Relaxed structures from a DFT study of a regular O atom near the interface of amorphous HfO2 on amorphous InGaZn4O7

They can include metastable forms and reference structures, such as a clean host or a free molecule. Learned potentials proposed many of the starting structures, and made any amorphous part.

A reaction's end (Ga11HHf40In11O157Zn44, charge +1), relaxed in r2SCAN:
264
Lattice="11 0 0 0 11 0 0 0 26.5684" pbc="T T T"
O 4.374 8.612 0.143
O 10.958 7.151 0.557
H 2.576 10.369 0.604
O 2.939 6.486 0.666
In 1.568 2.51 0.825
O 6.777 8.954 0.909
O 9.734 9.522 0.882
Zn 0.023 10.912 0.891
Zn 7.353 7.087 1.111
O 6.182 5.532 1.321
Zn 5.95 1.808 1.401
O 2.053 10.066 1.397
O 1.314 4.463 1.452
Zn 2.966 8.316 1.53
In 7.975 10.51 1.59
O 5.218 10.97 1.555
O 10.906 1.6 1.977
Zn 4.445 5.997 1.976
Zn 10.158 7.932 2.184
O 7.84 1.453 2.295
Zn 3.508 0.192 2.39
O 2.653 1.891 2.508
Zn 5.612 9.098 2.546
O 5.427 3.222 2.599
Ga 9.337 2.378 2.747
O 8.926 4.139 2.671
Zn 6.948 4.357 2.702
O 8.427 7.263 2.782
O 4.289 7.787 2.91
Zn 1.478 5.17 3.2
O 3.463 5.427 3.603
O 0.135 6.512 3.637
O 7.089 9.963 3.59
Zn 0.993 1.877 3.722
In 3.779 3.256 3.784
O 10.3 9.182 3.898
In 9.057 5.724 4.123
O 4.063 10.544 4.12
Zn 5.87 0.248 4.424
O 1.746 3.549 4.443
O 10.009 1.886 4.484
O 2.212 8.371 4.524
Zn 8.26 8.732 4.513
O 7.113 4.884 4.625
Ga 3.62 7.021 4.659
Zn 10.185 10.947 4.725
Ga 0.429 7.952 4.762
O 5.067 2.057 5.041
O 1.304 0.302 5.086
Ga 2.748 10.017 5.224
Zn 6.417 3.356 5.486
O 8.305 7.206 5.673
O 5.08 7.382 5.719
Zn 1.073 4.716 5.915
O 10.077 4.974 5.855
Zn 9.6 3.078 6.099
Zn 6.553 6.141 6.106
O 8.925 10.377 6.091
O 2.433 6.12 6.23
O 6.05 10.842 6.403
Ga 1.21 1.364 6.641
O 0.131 7.94 6.569
O 7.814 2.414 6.716
Zn 4.71 1.302 6.778
Zn 5.396 8.982 6.751
Ga 7.737 0.501 6.947
O 0.5 3.016 6.912
O 5.362 4.495 6.865
O 3.308 9.455 6.913
In 9.486 6.588 7.332
O 2.88 1.109 7.38
Zn 10.252 9.572 7.385
Zn 3.737 5.313 7.488
Zn 2.018 7.686 7.565
O 0.086 0.344 7.69
O 7.636 5.539 7.956
In 6.593 3.668 8.422
O 6.37 8.351 8.352
O 5.252 2.025 8.506
Ga 2.683 10.471 8.481
Zn 0.666 3.896 8.717
O 10.712 5.581 8.719
O 9.423 8.402 8.747
O 7.733 0.283 8.756
O 3.501 6.919 8.838
O 1.437 9.132 8.819
O 2.63 4.165 8.867
Zn 3.338 2.377 9.209
Ga 0.247 0.946 9.438
Zn 4.656 8.372 9.46
Zn 5.763 0.563 9.644
In 6.753 6.478 9.602
O 4.211 10.265 9.599
O 2.056 0.805 9.818
O 10.691 2.62 9.808
In 7.73 9.361 9.803
O 5.36 4.91 10.014
In 10.961 8.966 10.331
Zn 8.292 1.368 10.43
O 7.38 3.133 10.399
In 3.302 5.529 10.446
O 10.118 10.906 10.393
Ga 10.305 5.931 10.455
O 8.451 6.14 10.859
O 6.072 8.015 10.859
O 4.091 2.113 11.035
O 0.571 7.121 11.048
O 6.925 -0.001 11.101
Zn 5.588 3.372 11.362
In 3.334 0.005 11.531
O 8.964 8.887 11.501
Zn 8.43 4.285 11.621
O 10.428 4.567 11.711
Zn 10.776 2.643 11.772
O 1.589 9.809 11.908
O 2.295 4.608 12.062
O 3.725 6.914 12.078
Zn 2.079 7.971 12.159
O 9.09 1.617 12.296
Zn 9.424 10.648 12.264
Zn 2.748 2.682 12.39
Zn 8.308 7.402 12.529
Ga 5.174 7.974 12.577
O 4.724 9.767 12.578
O 1.023 1.828 12.966
Zn 6.393 10.799 12.953
Zn 0.569 5.462 13.06
O 5.138 4.031 13.156
O 6.563 7.051 13.405
O 3.706 0.963 13.455
O 8.171 4.118 13.539
Zn 3.476 5.132 13.611
Zn 1.047 10.883 13.688
O 6.535 1.636 13.781
O 9.559 6.67 13.849
O 1.395 7.131 13.755
Ga 8.267 2.286 13.864
Zn 6.474 5.113 13.949
O 10.217 9.983 13.897
Zn 10.744 8.126 14.325
O 7.178 9.61 14.296
O 2.944 3.228 14.384
O 10.929 4.269 14.611
Zn 4.081 10.285 14.593
Hf 4.799 2.26 14.675
O 4.53 8.225 14.697
O 2.184 9.748 14.865
Hf 1.133 2.7 14.981
O 9.312 1.534 15.18
Hf 9.264 5.257 15.294
O 3.097 5.776 15.432
Hf 2.587 7.737 15.387
Hf 8.763 10.319 15.404
Hf 6.526 7.864 15.519
O 0.968 0.87 15.618
O 7.248 5.905 15.589
O 4.761 0.704 16.01
O 5.081 3.788 16.036
O 0.651 7.946 16.137
O 8.481 8.343 16.116
O 8.169 3.762 16.195
O 7.545 0.46 16.568
O 10.253 9.992 16.69
O 1.832 3.327 16.807
Hf 1.314 10.268 16.866
O 5.365 6.577 17
O 5.879 9.111 17.015
Hf 3.369 4.671 17.121
O 9.782 6.007 17.068
Hf 8.729 2.091 17.202
O 2.921 8.783 17.151
Hf 6.588 4.731 17.345
Hf 10.138 7.984 17.486
Hf 5.831 0.079 17.657
O 10.229 3.515 18.045
O 1.919 0.693 18.1
Hf 4.47 7.941 18.169
O 10.123 1.035 18.312
O 7.232 2.864 18.31
O 2.957 6.256 18.351
Hf 0.889 2.311 18.498
O 4.876 4.3 18.488
O 0.444 9.279 18.65
O 7.671 5.84 18.718
O 8.778 8.652 18.933
O 7.439 0.261 19.037
O 4.702 9.898 18.973
O 5.097 1.511 19.212
O 2.279 3.822 19.22
Hf 9.553 5.118 19.152
O 0.166 6.681 19.207
Hf 9.303 10.614 19.557
O 5.59 7.408 19.832
Hf 4.172 3.272 20.072
Hf 1.778 5.675 20.078
Hf 7.167 1.993 20.292
Hf 7.629 7.67 20.266
O 8.601 3.631 20.377
O 0.564 2.034 20.505
Hf 1.091 8.87 20.452
Hf 4.353 0.003 20.562
O 2.384 10.387 20.596
O 2.664 7.554 20.702
O 10.877 4.665 20.771
O 8.929 1.118 20.864
O 8.911 6.378 20.943
O 10.814 10.377 21.031
O 3.311 1.727 21.122
O 5.876 3.422 21.117
O 3.526 4.981 21.227
O 8.298 9.512 21.294
O 6.131 0.539 21.473
Hf 9.938 2.751 21.568
Hf 4.663 7.351 21.675
Hf 1.567 0.832 21.818
O 4.698 9.428 21.868
O 10.91 7.926 22.029
O 6.684 7.952 22.158
O 1.354 5.862 22.343
Hf 10.156 5.884 22.457
O 7.844 2.54 22.708
O 5.717 5.869 22.673
Hf 6.585 10 22.686
Hf 9.864 9.867 22.834
O 1.673 3.121 22.913
O 1.493 9.662 22.905
O 10.848 1.114 23.014
Hf 6.496 4.052 22.981
Hf 2.87 4.587 23.146
O 10.255 3.918 23.234
O 3.553 7.291 23.37
Hf 1.515 7.646 23.422
O 8.244 5.472 23.462
O 4.577 3.451 23.636
O 8.253 10.879 23.563
O 2.574 0.859 23.652
O 8.814 8.258 23.78
Hf 7.076 7.069 24.101
O 5.671 0.593 24.301
Hf 0.416 2.526 24.514
O 10.944 6.733 24.489
O 6.037 8.895 24.509
Hf 7.726 1.496 24.652
O 10.733 9.708 24.75
Hf 1.78 10.425 24.822
Hf 4.051 1.844 24.85
Zn 9.053 4.182 24.93
O 2.424 5.673 24.852
O 7.117 3.559 24.994
O 9.488 2.096 25.186
O 2.139 8.458 25.224
O 5.57 6.124 25.28
O 2.326 2.917 25.493
Hf 3.88 7.164 25.462
Hf 9.833 8.096 25.628
O 10.9 4.16 25.754
O 8.185 6.983 25.911
O 3.554 10.998 25.859
O 0.842 0.883 25.993
Hf 5.532 10.176 26.077
O 7.256 0.391 26.334
Zn 5.855 4.392 26.281
O 5.017 2.609 26.424
Hf 1.062 5.655 26.408

A reaction's end (Ga11HHf40In11O157Zn44, charge +1), relaxed in HSE06:
264
Lattice="11 0 0 0 11 0 0 0 26.5684" pbc="T T T"
O 4.403 8.629 0.068
H 3.154 10.753 0.207
O 10.945 7.127 0.536
O 2.929 6.522 0.626
In 1.537 2.506 0.851
O 6.809 8.974 0.896
O 9.772 9.511 0.907
Zn 0.215 10.805 1.042
Zn 7.357 7.089 1.11
O 6.165 5.55 1.324
Zn 5.909 1.788 1.429
O 1.327 4.474 1.433
Zn 2.916 8.409 1.433
O 2.026 10.093 1.397
O 5.155 10.969 1.504
In 8.04 10.511 1.58
O 10.918 1.597 2.009
Zn 4.423 6.067 1.952
Zn 10.177 7.917 2.189
O 7.853 1.436 2.277
Zn 3.393 0.123 2.384
O 2.664 1.911 2.504
Zn 5.588 9.156 2.51
O 5.444 3.216 2.616
Ga 9.337 2.371 2.748
O 8.922 4.131 2.683
Zn 6.941 4.377 2.707
O 8.439 7.247 2.78
O 4.249 7.848 2.856
Zn 1.49 5.188 3.184
O 3.475 5.457 3.591
O 0.138 6.525 3.642
O 7.083 9.97 3.565
Zn 1.002 1.897 3.739
In 3.781 3.267 3.761
O 10.29 9.185 3.92
In 9.062 5.713 4.127
O 4.045 10.577 4.123
Zn 5.853 0.248 4.433
O 1.761 3.576 4.429
Zn 8.252 8.697 4.449
O 10.001 1.895 4.488
O 7.117 4.89 4.626
Ga 3.636 7.068 4.61
O 2.209 8.379 4.576
Zn 10.176 10.957 4.737
Ga 0.425 7.959 4.775
O 1.307 0.32 5.105
O 5.048 2.094 5.051
Ga 2.748 10.034 5.237
Zn 6.407 3.376 5.508
O 8.308 7.203 5.668
O 5.087 7.415 5.677
Zn 1.076 4.715 5.915
O 10.076 4.977 5.853
Zn 9.602 3.079 6.098
Zn 6.546 6.158 6.087
O 8.924 10.425 6.112
O 2.421 6.115 6.255
O 6.048 10.866 6.404
O 0.11 7.941 6.575
Ga 1.213 1.359 6.667
O 7.809 2.432 6.738
Zn 4.703 1.325 6.782
Zn 5.39 8.993 6.762
O 0.503 3.011 6.917
O 5.38 4.529 6.892
O 3.316 9.48 6.924
Ga 7.725 0.524 6.961
In 9.483 6.582 7.325
O 2.881 1.114 7.403
Zn 10.216 9.575 7.373
Zn 3.73 5.318 7.498
Zn 2.018 7.678 7.568
O 0.12 0.319 7.717
O 7.649 5.545 7.983
In 6.597 3.684 8.435
O 6.36 8.355 8.365
O 5.263 2.043 8.512
Ga 2.686 10.469 8.497
Zn 0.666 3.899 8.724
O 10.698 5.581 8.723
O 9.406 8.406 8.748
O 7.725 0.277 8.765
O 1.463 9.113 8.844
O 2.634 4.165 8.899
O 3.512 6.91 8.855
Zn 3.344 2.373 9.22
Ga 0.268 0.934 9.455
Zn 4.654 8.368 9.483
Zn 5.761 0.559 9.635
In 6.761 6.483 9.605
O 4.214 10.265 9.616
O 2.07 0.796 9.834
O 10.718 2.606 9.819
In 7.719 9.363 9.809
O 5.378 4.92 10.034
In 10.939 8.959 10.293
Zn 8.283 1.364 10.443
O 7.381 3.132 10.402
O 10.139 10.896 10.405
In 3.329 5.527 10.456
Ga 10.295 5.935 10.454
O 8.448 6.133 10.864
O 6.095 8.013 10.861
O 4.092 2.105 11.049
O 0.531 7.144 11.053
O 6.926 10.998 11.102
Zn 5.585 3.365 11.366
In 3.347 0.001 11.543
O 8.956 8.89 11.49
Zn 8.443 4.28 11.617
O 10.438 4.568 11.702
Zn 10.777 2.638 11.779
O 1.609 9.834 11.932
O 3.723 6.964 12.024
O 2.325 4.622 12.079
Zn 2.059 7.979 12.139
O 9.095 1.61 12.303
Zn 9.442 10.631 12.267
Zn 2.755 2.685 12.404
Zn 8.31 7.401 12.521
Ga 5.176 7.979 12.567
O 4.736 9.77 12.592
O 1.031 1.842 12.982
Zn 6.399 10.801 12.956
Zn 0.57 5.458 13.061
O 5.143 4.027 13.171
O 6.559 7.062 13.407
O 3.725 0.965 13.462
O 8.176 4.108 13.538
Zn 3.475 5.097 13.649
O 1.402 7.132 13.747
Zn 1.054 10.878 13.694
O 6.541 1.634 13.792
O 9.558 6.663 13.846
Ga 8.269 2.278 13.862
Zn 6.487 5.119 13.938
O 10.214 9.981 13.915
Zn 10.743 8.116 14.323
O 7.188 9.621 14.317
O 2.95 3.213 14.41
O 10.931 4.261 14.616
Zn 4.083 10.283 14.601
Hf 4.807 2.255 14.682
O 4.532 8.217 14.702
O 2.191 9.753 14.885
Hf 1.132 2.69 14.992
O 9.295 1.535 15.191
Hf 9.259 5.249 15.284
Hf 2.589 7.735 15.373
Hf 8.774 10.312 15.43
O 3.088 5.774 15.453
Hf 6.536 7.87 15.513
O 0.953 0.865 15.629
O 7.249 5.906 15.584
O 4.776 0.706 16.018
O 5.079 3.789 16.05
O 0.652 7.95 16.126
O 8.493 8.337 16.116
O 8.158 3.768 16.203
O 7.564 0.449 16.606
O 10.255 9.981 16.73
O 1.829 3.313 16.82
Hf 1.314 10.251 16.866
O 5.38 6.576 17
O 5.886 9.109 17.019
Hf 3.363 4.658 17.133
O 9.771 5.994 17.056
O 2.927 8.763 17.14
Hf 8.733 2.101 17.203
Hf 6.581 4.734 17.337
Hf 10.157 7.959 17.492
Hf 5.833 0.074 17.665
O 10.235 3.499 18.034
O 1.905 0.674 18.11
Hf 4.479 7.945 18.151
O 10.106 1.035 18.333
O 7.235 2.859 18.315
O 2.959 6.248 18.364
Hf 0.887 2.292 18.509
O 4.878 4.299 18.491
O 0.504 9.218 18.641
O 7.674 5.853 18.728
O 8.798 8.636 18.934
O 4.687 9.902 18.969
O 7.409 0.244 19.071
Hf 9.558 5.098 19.146
O 5.093 1.51 19.224
O 2.288 3.812 19.216
O 0.151 6.623 19.168
Hf 9.277 10.608 19.559
O 5.579 7.397 19.819
Hf 4.178 3.271 20.071
Hf 1.773 5.674 20.06
Hf 7.631 7.615 20.22
Hf 7.165 1.991 20.3
O 8.608 3.615 20.377
O 0.579 2.026 20.522
Hf 1.107 8.906 20.465
Hf 4.365 0.005 20.571
O 2.639 7.546 20.731
O 2.397 10.41 20.662
O 10.879 4.648 20.761
O 8.921 1.111 20.869
O 8.92 6.353 20.933
O 10.788 10.366 21.011
O 5.877 3.423 21.12
O 3.341 1.735 21.153
O 3.517 4.971 21.224
O 8.294 9.492 21.283
O 6.127 0.54 21.495
Hf 9.941 2.736 21.566
Hf 4.669 7.335 21.663
O 4.736 9.404 21.839
Hf 1.598 0.87 21.871
O 10.926 7.9 21.997
O 6.701 7.902 22.119
O 1.347 5.833 22.337
Hf 10.158 5.87 22.445
Hf 6.636 9.949 22.621
O 7.839 2.535 22.703
O 5.701 5.861 22.683
Hf 9.877 9.838 22.823
O 1.695 3.059 22.942
O 1.388 9.67 22.921
O 10.863 1.11 23.033
Hf 6.505 4.054 22.978
Hf 2.848 4.574 23.126
O 10.265 3.912 23.219
O 8.236 5.453 23.45
O 3.555 7.318 23.358
Hf 1.518 7.628 23.396
O 8.253 10.866 23.54
O 4.566 3.467 23.641
O 2.614 0.784 23.707
O 8.831 8.231 23.754
Hf 7.084 7.061 24.087
O 5.641 0.623 24.389
Hf 0.394 2.519 24.547
O 10.95 6.741 24.468
O 6.109 8.913 24.461
Hf 7.718 1.479 24.63
Hf 4.048 1.915 24.85
O 2.421 5.674 24.817
O 10.676 9.721 24.768
Hf 1.674 10.405 24.842
Zn 9.04 4.171 24.917
O 7.092 3.547 24.979
O 9.461 2.124 25.173
O 2.114 8.459 25.197
O 5.571 6.142 25.274
Hf 3.875 7.165 25.439
O 2.311 2.913 25.524
Hf 9.831 8.086 25.631
O 10.891 4.17 25.747
O 8.181 6.986 25.899
O 3.54 10.987 25.899
O 0.811 0.896 26
Hf 5.631 10.156 26.062
O 7.322 0.36 26.319
Zn 5.856 4.404 26.285
O 4.997 2.627 26.439
Hf 1.069 5.652 26.39

A reaction's end (Ga11HHf40In11O157Zn44, charge +1), relaxed in HSE06:
264
Lattice="11 0 0 0 11 0 0 0 26.5684" pbc="T T T"
O 4.377 8.6 0.114
O 10.958 7.149 0.549
O 2.933 6.483 0.643
H 2.587 10.377 0.586
In 1.574 2.514 0.814
O 6.77 8.942 0.91
O 9.731 9.523 0.89
Zn 0.017 10.92 0.879
Zn 7.354 7.073 1.103
O 6.172 5.524 1.318
Zn 5.952 1.792 1.395
O 1.317 4.462 1.425
O 2.062 10.067 1.369
Zn 2.966 8.315 1.499
O 5.209 10.958 1.538
In 7.964 10.492 1.579
O 10.918 1.611 1.96
Zn 4.439 6.011 1.973
Zn 10.16 7.92 2.187
O 7.866 1.43 2.257
Zn 3.501 0.19 2.382
O 2.657 1.897 2.485
Zn 5.6 9.098 2.54
O 5.434 3.195 2.602
Ga 9.341 2.37 2.728
O 8.917 4.125 2.678
Zn 6.936 4.354 2.708
O 8.434 7.239 2.78
O 4.264 7.793 2.901
Zn 1.486 5.162 3.176
O 3.472 5.415 3.592
O 0.136 6.497 3.648
O 7.079 9.953 3.584
Zn 0.997 1.873 3.712
In 3.783 3.246 3.768
O 10.296 9.164 3.912
In 9.054 5.704 4.123
O 4.035 10.551 4.118
O 1.756 3.542 4.417
Zn 5.843 0.208 4.461
O 10.009 1.877 4.46
O 2.2 8.366 4.541
Zn 8.255 8.698 4.475
O 7.11 4.874 4.625
Ga 3.603 7.008 4.659
Zn 10.173 10.941 4.723
Ga 0.424 7.934 4.775
O 5.051 2.069 5.048
O 1.299 0.303 5.086
Ga 2.734 10.012 5.228
Zn 6.414 3.353 5.511
O 8.308 7.19 5.668
O 5.066 7.382 5.708
O 10.066 4.957 5.849
Zn 1.065 4.695 5.888
Zn 9.598 3.055 6.086
Zn 6.541 6.142 6.088
O 8.91 10.401 6.089
O 2.421 6.102 6.191
O 6.025 10.833 6.427
Ga 1.213 1.345 6.649
O 0.119 7.933 6.579
O 7.81 2.403 6.719
Zn 4.704 1.319 6.789
Zn 5.329 8.947 6.837
O 0.503 2.998 6.903
O 5.368 4.497 6.886
O 3.278 9.459 6.922
Ga 7.71 0.498 6.953
In 9.475 6.569 7.321
O 2.879 1.094 7.383
Zn 10.206 9.57 7.361
Zn 3.733 5.335 7.471
Zn 2.017 7.693 7.57
O 0.099 0.321 7.696
O 7.632 5.546 7.976
In 6.576 3.696 8.448
O 6.285 8.341 8.43
O 5.251 2.042 8.523
Ga 2.686 10.467 8.507
Zn 0.655 3.898 8.705
O 10.701 5.587 8.713
O 9.374 8.408 8.731
O 7.71 0.266 8.757
O 3.492 6.898 8.768
O 2.617 4.173 8.9
O 1.445 9.131 8.86
Zn 3.334 2.385 9.216
Ga 0.263 0.944 9.433
Zn 5.762 0.54 9.617
In 6.761 6.512 9.603
O 4.202 10.259 9.641
Zn 4.578 8.319 9.685
O 2.066 0.822 9.811
O 10.698 2.613 9.801
In 7.699 9.369 9.833
O 5.372 4.954 10.045
In 10.89 8.967 10.265
Zn 8.286 1.376 10.433
O 7.374 3.147 10.406
In 3.313 5.566 10.42
Ga 10.305 5.946 10.445
O 10.122 10.923 10.386
O 8.463 6.13 10.851
O 6.244 8.057 10.93
O 0.527 7.169 11.034
O 6.931 0.034 11.104
O 4.064 2.156 11.056
Zn 5.574 3.392 11.371
O 8.992 8.908 11.493
In 3.351 0.049 11.551
Zn 8.463 4.29 11.61
O 3.754 7.34 11.577
O 10.481 4.585 11.694
Zn 10.771 2.646 11.761
O 1.596 9.931 11.96
O 2.43 4.743 12.145
Zn 2.036 8.063 12.086
O 9.099 1.627 12.305
Zn 9.474 10.654 12.264
Zn 2.752 2.739 12.413
Zn 8.29 7.416 12.497
Ga 5.185 8.038 12.582
O 4.764 9.839 12.617
O 1.033 1.901 12.977
Zn 6.435 10.835 12.962
Zn 0.601 5.491 13.053
O 5.153 4.027 13.198
O 6.544 7.05 13.403
O 3.725 1.007 13.464
O 8.198 4.124 13.529
O 1.455 7.173 13.698
Zn 1.066 10.904 13.705
O 6.562 1.649 13.821
Zn 3.495 5.01 13.803
O 9.557 6.687 13.837
Ga 8.288 2.298 13.871
Zn 6.511 5.122 13.936
O 10.221 9.996 13.918
Zn 10.757 8.128 14.294
O 7.2 9.611 14.306
O 2.934 3.198 14.441
O 10.945 4.303 14.61
O 4.519 8.166 14.615
Zn 4.086 10.305 14.58
Hf 4.815 2.253 14.699
O 2.216 9.77 14.899
Hf 1.101 2.698 14.999
O 9.327 1.56 15.195
Hf 9.269 5.273 15.285
Hf 2.588 7.746 15.365
Hf 8.78 10.31 15.429
O 3.05 5.78 15.515
Hf 6.543 7.869 15.503
O 0.955 0.862 15.613
O 7.257 5.914 15.586
O 4.776 0.7 16.016
O 5.052 3.799 16.062
O 0.647 7.946 16.098
O 8.489 8.344 16.124
O 8.165 3.78 16.195
O 7.567 0.458 16.586
O 10.264 9.982 16.724
O 1.801 3.317 16.823
Hf 1.325 10.257 16.867
O 5.385 6.585 16.995
O 5.862 9.116 16.98
O 9.785 6.005 17.063
O 2.934 8.753 17.137
Hf 8.734 2.111 17.201
Hf 3.341 4.653 17.19
Hf 6.582 4.738 17.34
Hf 10.166 7.968 17.492
Hf 5.84 0.072 17.659
O 10.224 3.508 18.04
O 1.907 0.688 18.097
Hf 4.484 7.937 18.157
O 10.108 1.036 18.324
O 7.227 2.857 18.302
O 2.976 6.259 18.408
Hf 0.876 2.298 18.503
O 4.883 4.3 18.508
O 0.515 9.221 18.632
O 7.674 5.841 18.719
O 8.808 8.639 18.941
O 4.706 9.894 18.963
O 7.42 0.243 19.053
O 5.098 1.506 19.215
O 2.292 3.825 19.2
Hf 9.55 5.11 19.154
O 0.162 6.641 19.195
Hf 9.28 10.613 19.563
O 5.595 7.415 19.833
Hf 4.176 3.267 20.084
Hf 1.771 5.669 20.098
Hf 7.16 1.99 20.288
Hf 7.638 7.656 20.26
O 8.6 3.617 20.371
O 0.561 2.035 20.508
Hf 1.102 8.883 20.463
Hf 4.36 -0.001 20.559
O 2.392 10.394 20.615
O 10.869 4.653 20.773
O 2.637 7.54 20.763
O 8.916 1.114 20.864
O 8.912 6.363 20.942
O 10.803 10.367 21.015
O 3.318 1.722 21.118
O 5.878 3.413 21.121
O 3.507 4.945 21.242
O 8.297 9.504 21.29
O 6.126 0.536 21.475
Hf 9.928 2.741 21.568
Hf 4.676 7.351 21.678
Hf 1.572 0.846 21.826
O 4.714 9.419 21.857
O 10.918 7.905 22.017
O 6.694 7.942 22.152
O 1.346 5.829 22.352
Hf 10.154 5.874 22.458
O 7.842 2.538 22.709
O 5.726 5.865 22.666
Hf 6.598 9.991 22.674
Hf 9.877 9.851 22.833
O 1.662 3.075 22.908
O 1.457 9.653 22.898
O 10.849 1.101 23.012
Hf 6.494 4.047 22.984
O 10.252 3.907 23.228
Hf 2.852 4.547 23.151
O 3.565 7.286 23.367
Hf 1.529 7.628 23.398
O 8.245 5.465 23.464
O 2.594 0.826 23.641
O 4.57 3.443 23.635
O 8.261 10.867 23.555
O 8.829 8.249 23.772
Hf 7.085 7.067 24.098
O 5.678 0.59 24.303
Hf 0.4 2.513 24.517
O 10.956 6.734 24.482
O 6.057 8.896 24.493
Hf 7.721 1.48 24.643
O 2.426 5.664 24.837
O 10.73 9.709 24.756
Hf 1.779 10.412 24.811
Hf 4.052 1.827 24.85
Zn 9.047 4.166 24.924
O 7.111 3.544 24.986
O 9.479 2.094 25.186
O 2.141 8.446 25.197
O 5.576 6.122 25.27
Hf 3.88 7.149 25.447
O 2.322 2.905 25.479
Hf 9.842 8.094 25.623
O 10.902 4.157 25.741
O 3.555 10.987 25.847
O 8.192 6.988 25.904
O 0.847 0.88 25.979
Hf 5.537 10.164 26.07
O 7.259 0.368 26.321
Zn 5.851 4.384 26.273
O 5.014 2.599 26.417
Hf 1.06 5.655 26.387
